Relaxed crystal structures

VPd (P4/mmm), relaxed in r2SCAN:
{"group": "P4/mmm", "cell": {"a": 2.736, "c": 3.869}, "sites": [["V", "1a", 0, 0, 0], ["Pd", "1d", 0.5, 0.5, 0.5]]}
